Relaxed structures from a DFT study of an O vacancy near the interface of amorphous Al2O3 on amorphous In3GaZn2O8

They can include metastable forms and reference structures, such as a clean host or a free molecule. Learned potentials proposed many of the starting structures, and made any amorphous part.

A periodic cell (Al52Ga10In30O157Zn20, charge +1, net moment 1 μB), relaxed in r2SCAN:
269
Lattice="11 0 0 0 11 0 0 0 26.1985" pbc="T T T"
O 7.56 9.474 0.219
O 0.311 10.079 0.199
In 8.257 3.532 0.383
O 5.496 7.147 0.579
In 2.542 3.723 0.692
Zn 3.647 0.308 0.787
Zn 7.016 0.258 0.834
O 9.188 5.225 0.971
Ga 5.72 5.267 1.048
O 5.999 3.197 1.137
In 3.428 7.446 1.098
O 1.278 7.732 1.129
In 9.415 9.1 1.076
O 3.845 5.201 1.413
In 0.085 6.002 1.419
Zn 0.05 2.342 1.621
O 9.175 2.241 1.69
O 3.267 9.65 1.744
O 3.291 2.007 1.914
Zn 1.329 9.739 1.955
O 1.004 3.944 2.26
O 5.862 0.118 2.393
O 9.457 7.483 2.388
O 0.862 0.758 2.59
O 8.848 10.521 2.556
O 6.518 5.65 2.739
Zn 8.452 5.726 2.717
In 5.345 2.118 2.781
O 3.904 7.239 3.157
Zn 4.129 5.182 3.43
Ga 2.348 1.513 3.488
Zn 8.867 2.714 3.526
Ga 10.306 0.058 3.55
O 0.565 6.481 3.599
O 0.239 9.414 3.634
In 4.254 9.415 3.592
O 7.161 1.954 3.942
O 9.431 4.497 4.001
Ga 10.197 7.714 4.115
In 7.25 10.692 4.149
O 4.722 3.513 4.185
O 6.146 8.911 4.183
O 3.559 0.344 4.28
In 0.641 4.404 4.315
Zn 2.296 7.094 4.311
O 10.036 1.501 4.607
In 6.422 6.881 4.587
O 2.65 5.26 4.822
O 1.771 2.557 4.892
O 8.544 7.123 4.999
O 2.934 8.688 5.237
Zn 1.171 9.472 5.389
In 6.307 2.871 5.629
O 8.861 10.159 5.551
O 6.849 4.989 5.679
O 10.848 8.071 5.898
O 6.348 0.476 5.992
Zn 4.314 0.489 6.057
In 8.958 4.975 6.063
In 3.122 3.889 6.222
O 0.108 4.83 6.301
O 5.147 6.918 6.271
In 9.152 1.038 6.482
Zn 1.174 1.575 6.535
O 4.505 2.369 6.609
O 8.123 2.945 6.754
In 8.887 8.401 6.851
O 1.174 10.642 6.873
Zn 0.384 6.55 7.081
In 3.878 8.236 7.146
Zn 5.862 5.469 7.323
O 10.608 1.983 7.521
O 4.294 10.286 7.618
O 9.358 6.41 7.655
O 2.115 2.824 7.754
O 1.779 7.741 7.888
O 7.167 8.723 7.984
In 6.431 10.743 8.013
O 4.164 4.708 8.075
Ga 0.927 9.456 8.232
O 8.359 0.542 8.396
In 3.996 2.526 8.705
O 10.171 9.132 8.796
O 5.947 1.701 8.921
In 7.782 2.767 8.864
O 6.825 4.813 8.919
In 0.366 3.006 9.115
Zn 8.636 5.589 9.261
O 4.37 8.01 9.253
O 9.439 3.845 9.739
Zn 2.263 7.485 9.842
In 6.561 8.143 9.916
O 1.807 9.638 9.854
In 3.945 10.1 9.871
O 3.24 1.071 10.012
In 4.802 5.202 10.052
In 9.253 0.068 10.197
O 6.072 10.189 10.196
O 10.841 1.336 10.407
O 1.791 3.731 10.425
O 8.497 7.184 10.425
Ga 10.15 8.039 10.353
O 0.516 6.888 10.649
Zn 1.48 0.42 10.684
O 4.612 3.245 10.719
Zn 5.952 1.648 10.925
O 7.952 1.678 10.899
O 3.189 6.291 11.077
O 6.013 6.47 11.165
O 9.842 9.503 11.531
Ga 2.981 2.735 11.564
In 9.241 2.946 11.895
In 1.405 5.293 11.888
O 3.736 9.522 11.998
Zn 7.869 6.382 12.164
O 2.094 1.276 12.339
In 4.487 7.464 12.299
O 10.807 4.027 12.537
O 5.308 1.214 12.679
O 7.989 4.545 12.694
O 6.258 8.556 12.673
Zn 5.53 10.33 12.741
O 2.874 4.051 12.859
O 10.019 1.391 13.332
Ga 9.928 8.95 13.311
O 8.708 7.548 13.527
Ga 0.843 1.435 13.636
In 2.464 9.477 13.638
O 0.631 8.365 13.725
O 3.4 7.548 14.004
O 0.949 5.64 14.098
Ga 5.889 1.993 14.209
O 5.631 3.846 14.249
Al 7.419 4.185 14.309
Al 10.977 4.214 14.269
Zn 3.803 4.439 14.388
O 7.696 2.409 14.497
In 7.144 8.536 14.572
O 1.301 10.926 14.586
O 6.342 10.474 14.655
O 0.927 2.842 14.809
O 9.399 9.909 14.835
Al 0.77 7.102 14.966
In 9.169 1.075 15.24
O 9.54 4.432 15.328
O 7.287 5.644 15.407
O 3.106 9.415 15.719
Al 3.653 7.663 15.841
O 5.24 1.567 15.944
O 4.046 5.786 15.877
O 10.232 7.256 15.879
O 5.636 7.683 15.931
Al 8.948 6.03 16.038
O 1.944 6.951 16.241
Al 6.137 0.06 16.282
O 3.018 3.55 16.29
Al 9.783 8.957 16.321
Al 1.839 10.525 16.27
Al 5.746 5.862 16.407
Al 1.276 2.655 16.578
O 8.102 8.393 16.63
Al 2.397 5.243 16.67
O 7.825 0.388 16.773
O 10.423 2.044 16.809
O 2.109 1.136 16.869
Al 4.529 2.867 16.963
O 0.675 4.385 17.006
O 0.3 9.725 16.953
Al 9.757 3.674 17.22
O 5.697 4.197 17.246
O 5.513 9.846 17.392
Al 6.536 8.276 17.486
O 8.026 2.932 17.741
O 8.869 5.256 17.653
O 3.877 7.763 17.883
O 6.584 6.425 17.989
Al 7.232 4.477 18.117
O 2.606 10.271 18.236
Al 7.886 1.276 18.294
Al 4.097 9.421 18.341
O 2.55 5.354 18.43
O 4.19 2.045 18.466
Al 2.53 1.152 18.72
O 1.437 2.639 18.691
Al 0.851 9.659 18.693
Al 1.051 4.462 18.948
Al 2.707 7 18.966
O 6.45 0.661 19.142
O 10.201 3.57 19.083
O 1.335 8.051 19.22
O 6.819 8.585 19.242
O 9.287 0.91 19.299
Al 10.837 1.871 19.287
O 10.151 9.155 19.306
O 10.985 5.861 19.367
O 0.801 0.288 19.497
Al 7.179 6.866 19.711
Al 9.397 5.104 19.799
O 7.483 4.756 19.878
Al 10.633 7.511 19.924
Al 5.053 1.595 19.972
O 8.885 6.844 20.122
O 4.513 9.418 20.136
Al 6.365 10.057 20.253
Al 9.481 10.443 20.272
O 3.311 0.973 20.458
O 3.377 6.807 20.596
O 1.634 4.455 20.821
O 5.876 6.417 20.858
O 5.891 2.886 20.961
O 0.221 1.984 21.09
O 7.961 10.258 21.06
Al 6.118 4.67 21.277
Al 4.779 7.803 21.302
O 5.569 0.418 21.37
Al 0.964 0.393 21.483
O 2.027 9.941 21.532
Al 3.761 10.533 21.491
O 9.929 4.547 21.582
Al 2.825 5.496 21.648
Al 0.455 3.524 21.713
O 0.105 7.55 21.656
O 10.427 10.524 21.753
O 6.133 8.807 21.953
O 4.212 4.521 22.186
Al 6.494 1.735 22.289
Al 1.7 8.309 22.361
Al 0.122 5.974 22.604
O 3.592 8.41 22.573
Al 7.492 9.608 22.623
O 8.155 2.351 22.679
O 7.145 4.904 22.797
O 1.863 6.431 22.833
Al 8.779 4.174 22.991
O 1.185 0.848 23.307
O 0.712 4.1 23.325
O 4.013 10.998 23.287
O 8.885 8.87 23.433
Al 10.314 9.934 23.373
Al 4.088 3.396 23.525
O 7.03 0.114 23.559
O 9.682 5.919 23.65
O 5.587 2.456 23.678
O 0.746 8.986 23.849
Al 2.776 1.012 23.953
O 4.916 6.458 23.965
Al 8.559 1.518 24.221
Al 6.447 5.772 24.208
Al 4.081 7.938 24.193
Al 9.123 7.373 24.422
Al 5.421 10.812 24.36
O 9.89 0.334 24.457
O 9.382 3.38 24.566
O 5.34 9.108 24.817
Al 0.128 3.78 24.945
O 7.454 7.099 24.858
Al 0.57 0.585 25.281
O 3.927 3.336 25.3
O 2.757 8.049 25.329
O 2.361 0.493 25.546
O 6.503 4.585 25.523
O 7.485 1.797 25.623
Al 5.687 2.606 25.58
Al 0.976 8.451 25.61
O 10.226 7.784 25.711
O 5.189 0.791 25.818
Al 6.488 8.227 25.849
O 0.494 2.284 25.857
O 0.992 4.93 25.961

A periodic cell (Al52Ga10In30O157Zn20, charge +1, net moment 1 μB), relaxed in r2SCAN:
269
Lattice="11 0 0 0 11 0 0 0 26.1985" pbc="T T T"
O 7.553 9.453 0.208
In 8.198 3.483 0.439
O 0.192 10.05 0.432
Zn 3.464 0.302 0.63
In 2.565 3.719 0.648
O 5.53 7.162 0.629
Zn 6.904 0.193 0.818
O 9.256 5.133 1.009
O 5.952 3.123 1.129
Ga 5.727 5.261 1.055
In 3.455 7.433 1.104
In 9.353 9.049 1.125
O 1.298 7.714 1.155
O 3.853 5.202 1.409
In 0.129 5.965 1.47
O 9.175 2.2 1.722
O 3.234 9.663 1.707
O 3.23 1.953 1.837
Zn 0.022 2.484 1.767
Zn 1.337 9.63 2.095
O 1.07 4.008 2.307
O 5.841 0.036 2.433
O 9.489 7.427 2.389
O 0.833 0.783 2.599
O 8.819 10.472 2.611
O 6.541 5.608 2.738
Zn 8.472 5.678 2.724
In 5.29 2.038 2.771
O 3.92 7.25 3.158
Zn 4.107 5.154 3.425
Ga 10.292 0.067 3.535
Ga 2.333 1.52 3.475
In 4.298 9.456 3.535
Zn 8.83 2.696 3.563
O 0.588 6.5 3.642
O 0.212 9.415 3.685
O 7.125 1.928 3.922
O 9.448 4.468 4.026
O 4.689 3.472 4.146
Ga 10.191 7.696 4.148
O 3.59 0.385 4.243
O 6.145 8.889 4.216
In 7.256 10.667 4.184
Zn 2.333 7.112 4.337
In 0.656 4.427 4.365
O 10.008 1.481 4.622
In 6.412 6.859 4.583
O 2.67 5.274 4.848
O 1.763 2.559 4.891
O 8.542 7.104 4.998
O 2.949 8.736 5.218
Zn 1.166 9.457 5.43
In 6.287 2.857 5.609
O 8.839 10.139 5.606
O 6.838 4.972 5.671
O 10.838 8.062 5.926
Zn 4.302 0.486 6.05
O 6.333 0.472 5.996
In 8.95 4.948 6.086
In 3.115 3.895 6.25
O 0.111 4.832 6.339
O 5.128 6.894 6.265
In 9.155 1.02 6.508
Zn 1.162 1.582 6.538
O 4.494 2.369 6.604
O 8.1 2.928 6.748
In 8.874 8.386 6.877
O 1.137 10.653 6.892
Zn 0.374 6.551 7.112
In 3.889 8.243 7.134
Zn 5.855 5.457 7.324
O 10.591 2.04 7.498
O 4.285 10.288 7.613
O 9.336 6.392 7.664
O 2.111 2.812 7.763
O 1.785 7.748 7.88
O 7.143 8.71 7.991
In 6.427 10.738 8.014
O 4.157 4.698 8.083
Ga 0.917 9.454 8.245
O 8.357 0.535 8.415
In 3.994 2.511 8.708
O 10.162 9.109 8.793
O 5.944 1.693 8.918
In 7.774 2.76 8.864
O 6.815 4.804 8.919
In 0.359 3.004 9.124
O 4.366 8.01 9.247
Zn 8.621 5.58 9.278
O 9.426 3.838 9.746
Zn 2.263 7.48 9.834
In 6.55 8.142 9.929
O 1.8 9.624 9.864
In 3.941 10.087 9.87
O 3.245 1.052 10.004
In 4.797 5.189 10.058
In 9.236 0.07 10.227
O 6.068 10.191 10.2
O 10.847 1.315 10.38
O 1.792 3.725 10.428
O 8.487 7.181 10.43
Ga 10.143 8.03 10.354
O 0.51 6.875 10.632
Zn 1.486 0.417 10.675
O 4.608 3.231 10.719
Zn 5.943 1.624 10.922
O 7.941 1.678 10.907
O 3.183 6.287 11.07
O 6.001 6.465 11.165
O 9.833 9.494 11.53
Ga 2.981 2.74 11.577
In 9.216 2.959 11.906
In 1.4 5.291 11.885
O 3.732 9.511 11.999
Zn 7.854 6.385 12.168
O 2.096 1.273 12.33
In 4.475 7.45 12.304
O 10.803 4.024 12.529
O 5.295 1.212 12.68
O 7.957 4.545 12.673
O 6.244 8.549 12.666
Zn 5.514 10.327 12.756
O 2.886 4.064 12.86
O 10.004 1.377 13.305
Ga 9.916 8.951 13.31
O 8.695 7.55 13.53
Ga 0.827 1.421 13.61
In 2.451 9.461 13.628
O 0.621 8.357 13.71
O 3.382 7.527 14.008
O 0.947 5.643 14.081
Ga 5.882 2.016 14.194
O 5.636 3.865 14.272
Al 7.448 4.197 14.317
Al 10.977 4.214 14.264
Zn 3.797 4.463 14.401
O 7.693 2.408 14.468
In 7.116 8.518 14.571
O 1.282 10.912 14.566
O 6.325 10.455 14.659
O 0.919 2.825 14.776
O 9.397 9.926 14.821
Al 0.765 7.099 14.956
In 9.166 1.094 15.23
O 9.477 4.443 15.233
O 7.262 5.69 15.371
O 3.086 9.401 15.711
O 10.218 7.269 15.849
Al 3.63 7.648 15.849
O 5.243 1.574 15.928
O 4.023 5.787 15.909
O 5.61 7.695 15.943
Al 8.935 6.04 15.978
Al 1.825 10.52 16.247
Al 6.133 0.064 16.277
O 3.012 3.553 16.288
O 1.915 6.948 16.257
Al 9.763 8.963 16.293
Al 5.738 5.873 16.405
Al 1.263 2.665 16.55
O 8.086 8.426 16.62
Al 2.329 5.224 16.693
O 7.82 0.406 16.767
O 2.103 1.137 16.829
O 10.411 2.065 16.794
Al 4.552 2.899 16.928
O 0.636 4.395 16.891
O 0.283 9.712 16.944
Al 9.802 3.727 17.219
O 5.728 4.213 17.235
O 5.502 9.857 17.403
Al 6.534 8.285 17.488
O 8.883 5.288 17.586
O 8.048 2.954 17.755
O 3.843 7.756 17.894
O 6.587 6.444 17.981
Al 7.272 4.507 18.109
O 2.594 10.271 18.211
Al 7.904 1.297 18.284
Al 4.08 9.414 18.334
O 4.218 2.067 18.429
O 2.49 5.326 18.46
Al 2.558 1.171 18.642
O 1.441 2.642 18.641
Al 0.83 9.649 18.666
Al 2.678 6.979 18.97
O 6.476 0.661 19.147
O 10.229 3.635 19.057
Al 1.106 4.389 19.19
O 6.821 8.589 19.248
O 9.297 0.935 19.308
Al 10.822 1.937 19.294
O 1.348 8.081 19.3
O 10.169 9.174 19.361
O 0.803 0.28 19.462
O 0.111 5.832 19.644
Al 7.206 6.852 19.698
Al 5.095 1.632 19.931
O 7.498 4.8 19.871
Al 9.439 5.092 19.929
Al 10.642 7.528 20.017
O 8.923 6.867 20.06
O 4.49 9.419 20.141
Al 6.385 10.055 20.246
Al 9.489 10.479 20.297
O 3.314 0.981 20.378
O 3.39 6.769 20.577
O 1.863 4.198 20.94
O 5.92 6.443 20.88
O 0.266 2.076 21.015
O 5.943 2.88 20.955
O 7.971 10.263 21.085
Al 1.001 0.441 21.284
Al 6.142 4.682 21.318
Al 4.783 7.796 21.281
O 5.554 0.434 21.358
Al 3.848 10.629 21.439
O 9.809 4.651 21.622
Al 2.931 5.424 21.651
O 2.091 9.997 21.73
O 0.064 7.606 21.775
O 10.48 10.606 21.769
O 6.105 8.833 21.952
Al 1.312 2.92 22.136
O 4.402 4.588 22.211
Al 6.499 1.725 22.307
Al 1.727 8.136 22.306
Al 0.078 5.7 22.52
O 3.56 8.223 22.6
Al 7.479 9.597 22.64
O 8.159 2.308 22.718
O 1.811 6.291 22.74
O 7.172 4.863 22.845
O 1.569 1.225 22.861
Al 8.819 4.117 22.996
O 3.965 10.831 23.272
O 0.625 3.975 23.353
O 8.921 8.883 23.42
Al 10.317 9.967 23.369
Al 4.038 3.365 23.49
O 6.991 0.074 23.564
Al 2.252 10.801 23.646
O 5.514 2.356 23.673
O 9.764 5.832 23.764
O 0.937 9.309 23.883
O 4.944 6.404 24.134
Al 6.494 5.73 24.247
Al 4.102 7.876 24.226
Al 8.596 1.556 24.278
Al 5.365 10.802 24.339
Al 9.178 7.337 24.381
O 10.01 0.388 24.488
O 9.361 3.308 24.64
O 7.501 7.099 24.837
O 5.331 9.083 24.819
Al 0.093 3.782 25.006
O 3.938 3.324 25.284
O 2.741 8.056 25.324
O 2.114 0.188 25.358
O 7.447 1.73 25.641
Al 5.615 2.529 25.58
O 6.565 4.593 25.599
O 10.289 7.874 25.612
Al 0.42 0.577 25.692
Al 0.996 8.498 25.69
O 5.116 0.726 25.837
Al 6.495 8.199 25.824
O 0.525 2.306 25.998
O 1.009 4.93 25.978

A periodic cell (Al52Ga10In30O157Zn20, charge +1, net moment 1 μB), relaxed in r2SCAN:
269
Lattice="11 0 0 0 11 0 0 0 26.1985" pbc="T T T"
O 7.65 9.512 0.225
O 0.271 10.002 0.309
In 8.197 3.451 0.438
In 2.548 3.621 0.65
O 5.507 7.284 0.628
Zn 3.53 0.206 0.677
O 5.992 2.889 0.862
Ga 5.797 5.476 1.086
In 3.387 7.386 1.127
In 9.43 8.909 1.119
Zn 7.644 0.305 1.24
O 9.41 4.893 1.171
O 1.241 7.702 1.158
O 3.936 5.114 1.27
In 0.184 5.899 1.528
O 9.032 2.003 1.701
O 3.25 9.587 1.707
O 3.264 1.895 1.793
Zn 10.929 2.382 1.762
Zn 1.323 9.639 2.046
O 6.012 0.007 2.345
O 1.073 3.86 2.307
O 9.503 7.32 2.419
O 0.836 0.713 2.594
In 5.372 1.965 2.646
O 8.892 10.38 2.588
O 6.589 5.601 2.752
Zn 8.522 5.583 2.787
O 3.905 7.126 3.137
Zn 4.14 5.068 3.389
Ga 2.358 1.479 3.458
Zn 8.86 2.627 3.587
In 4.272 9.363 3.566
Ga 10.321 10.964 3.619
O 0.615 6.404 3.663
O 0.241 9.327 3.678
O 7.159 1.87 3.92
O 4.785 3.393 3.985
O 9.476 4.376 4.086
O 3.622 0.325 4.205
Ga 10.221 7.615 4.17
O 6.138 8.831 4.199
In 7.22 10.62 4.235
In 0.68 4.32 4.375
Zn 2.358 7.011 4.389
O 10.052 1.436 4.623
In 6.447 6.819 4.638
O 2.715 5.166 4.813
O 1.791 2.486 4.899
O 8.569 7.053 5.024
O 2.963 8.658 5.217
Zn 1.193 9.397 5.436
In 6.264 2.846 5.557
O 8.871 10.117 5.561
O 6.85 4.941 5.688
O 10.862 8.011 5.935
Zn 4.287 0.506 6.04
O 6.316 0.453 6.008
In 8.982 4.873 6.137
O 5.116 6.855 6.282
In 3.022 3.938 6.377
O 0.194 4.789 6.363
In 9.159 0.997 6.514
Zn 1.167 1.534 6.543
O 4.466 2.41 6.566
O 8.083 2.889 6.738
In 8.903 8.35 6.889
O 1.115 10.611 6.88
Zn 0.397 6.516 7.147
In 3.906 8.23 7.161
Zn 5.847 5.42 7.341
O 10.59 2.051 7.474
O 4.271 10.291 7.611
O 9.366 6.339 7.678
O 2.107 2.734 7.814
O 1.803 7.728 7.897
O 7.149 8.688 7.966
In 6.424 10.718 8.02
O 4.134 4.691 8.124
Ga 0.921 9.428 8.253
O 8.36 0.515 8.419
In 4.014 2.485 8.712
O 10.165 9.067 8.781
O 5.943 1.673 8.917
In 7.768 2.744 8.86
O 6.808 4.785 8.936
In 0.346 2.978 9.137
Zn 8.616 5.564 9.299
O 4.379 8.01 9.268
O 9.418 3.818 9.757
Zn 2.268 7.476 9.854
In 6.557 8.132 9.918
O 1.803 9.618 9.869
In 3.946 10.089 9.878
O 3.248 1.054 10.038
In 4.8 5.187 10.092
O 6.083 10.182 10.193
In 9.207 0.067 10.255
O 10.836 1.292 10.378
O 1.774 3.717 10.44
O 8.49 7.171 10.435
Ga 10.146 8.019 10.36
Zn 1.477 0.401 10.687
O 4.61 3.225 10.725
O 0.517 6.873 10.65
Zn 5.939 1.637 10.934
O 7.929 1.686 10.92
O 3.189 6.29 11.095
O 6.005 6.473 11.189
O 9.833 9.486 11.535
Ga 2.975 2.721 11.569
In 9.199 2.984 11.913
In 1.403 5.288 11.891
O 3.734 9.532 12.002
Zn 7.847 6.407 12.185
O 2.075 1.269 12.342
In 4.48 7.476 12.314
O 10.771 4.079 12.543
O 5.276 1.23 12.688
O 7.95 4.566 12.696
O 6.25 8.574 12.68
Zn 5.508 10.347 12.759
O 2.869 4.045 12.859
O 9.992 1.415 13.311
Ga 9.915 8.952 13.316
Ga 0.816 1.454 13.624
O 8.695 7.552 13.554
In 2.438 9.502 13.62
O 0.62 8.374 13.719
O 3.374 7.569 14.007
O 0.974 5.652 14.127
Ga 5.87 2.03 14.201
O 5.612 3.881 14.266
Al 7.403 4.221 14.322
Al 10.962 4.25 14.272
Zn 3.78 4.477 14.39
O 7.679 2.44 14.489
In 7.131 8.569 14.576
O 1.253 10.938 14.572
O 6.325 10.503 14.658
O 0.899 2.863 14.791
O 9.374 9.937 14.82
Al 0.771 7.127 14.972
In 9.155 1.113 15.23
O 9.505 4.48 15.301
O 7.257 5.699 15.394
O 3.092 9.455 15.693
Al 3.639 7.706 15.838
O 5.231 1.61 15.94
O 4.026 5.83 15.882
O 10.227 7.298 15.871
O 5.619 7.736 15.934
Al 8.923 6.09 16.007
Al 1.825 10.559 16.246
Al 6.124 0.104 16.277
O 3.007 3.591 16.274
O 1.928 6.999 16.269
Al 9.766 8.994 16.304
Al 5.727 5.917 16.407
Al 1.255 2.7 16.56
O 8.092 8.432 16.634
Al 2.362 5.271 16.666
O 7.812 0.432 16.764
O 2.108 1.18 16.818
O 10.399 2.097 16.796
Al 4.535 2.933 16.938
O 0.275 9.769 16.939
O 0.655 4.436 16.969
Al 9.75 3.748 17.198
O 5.697 4.26 17.244
O 5.503 9.902 17.402
Al 6.524 8.329 17.492
O 8.853 5.325 17.619
O 8.011 2.99 17.735
O 3.865 7.818 17.865
O 6.561 6.489 17.995
Al 7.237 4.544 18.111
O 2.595 10.314 18.195
Al 7.886 1.331 18.276
Al 4.083 9.47 18.341
O 4.202 2.121 18.45
O 2.524 5.371 18.433
Al 2.536 1.208 18.639
O 1.421 2.674 18.634
Al 0.827 9.704 18.664
Al 2.666 7.042 18.898
O 10.19 3.651 19.028
Al 1.043 4.46 19.007
O 6.455 0.727 19.145
O 1.314 8.102 19.194
O 9.285 0.956 19.27
Al 10.798 1.956 19.253
O 6.801 8.646 19.256
O 0.81 0.338 19.445
O 10.162 9.23 19.357
O 0.054 5.886 19.49
Al 7.186 6.917 19.703
O 7.456 4.826 19.878
Al 9.424 5.141 19.857
Al 10.638 7.567 19.947
Al 5.072 1.685 19.958
O 8.899 6.907 20.055
O 4.487 9.486 20.146
Al 6.378 10.137 20.251
Al 9.534 10.548 20.31
O 3.254 1.035 20.378
O 3.38 6.863 20.51
O 1.752 4.303 20.858
O 5.909 6.503 20.907
O 0.128 2.051 21.002
O 5.91 2.928 21.03
O 7.991 10.346 21.074
Al 4.768 7.884 21.234
Al 1.117 0.496 21.299
O 5.519 0.502 21.347
Al 6.13 4.731 21.281
Al 2.852 5.515 21.526
Al 3.762 10.7 21.463
O 9.834 4.695 21.566
O 2.098 9.955 21.601
O 0.088 7.596 21.692
O 10.568 10.644 21.762
O 6.107 8.907 21.943
Al 1.049 3.112 21.972
O 4.286 4.631 22.113
Al 6.458 1.776 22.392
Al 1.722 8.26 22.372
Al 0.056 5.843 22.476
Al 7.493 9.679 22.612
O 1.796 1.634 22.707
O 8.167 2.345 22.713
O 1.828 6.341 22.731
O 3.637 8.15 22.66
O 7.14 4.919 22.873
Al 8.831 4.223 22.956
O 3.933 0.155 23.247
O 0.594 4.095 23.335
Al 10.425 9.947 23.328
O 8.932 8.987 23.41
O 6.827 0.092 23.514
O 9.665 5.938 23.667
Al 4.4 4.086 23.781
O 5.646 2.72 23.863
O 0.814 8.992 23.879
Al 2.896 1.379 24.045
Al 8.839 1.668 24.208
Al 5.259 10.563 24.215
Al 6.623 5.76 24.348
O 4.83 5.88 24.314
Al 9.135 7.443 24.336
Al 4.048 7.58 24.253
O 10.163 0.434 24.373
O 9.391 3.415 24.599
O 3.255 3.078 24.721
O 7.416 7.274 24.738
O 5.247 8.887 24.745
Al 0.133 3.827 25.003
O 2.712 7.801 25.337
O 2.206 0.468 25.369
Al 5.96 2.033 25.52
Al 0.487 0.558 25.635
O 5.011 0.577 25.639
O 7.696 1.586 25.558
Al 0.959 8.364 25.616
O 10.215 7.752 25.671
O 6.848 4.894 25.838
Al 6.506 8.344 25.877
O 0.408 2.305 25.987
O 1.069 4.93 25.998
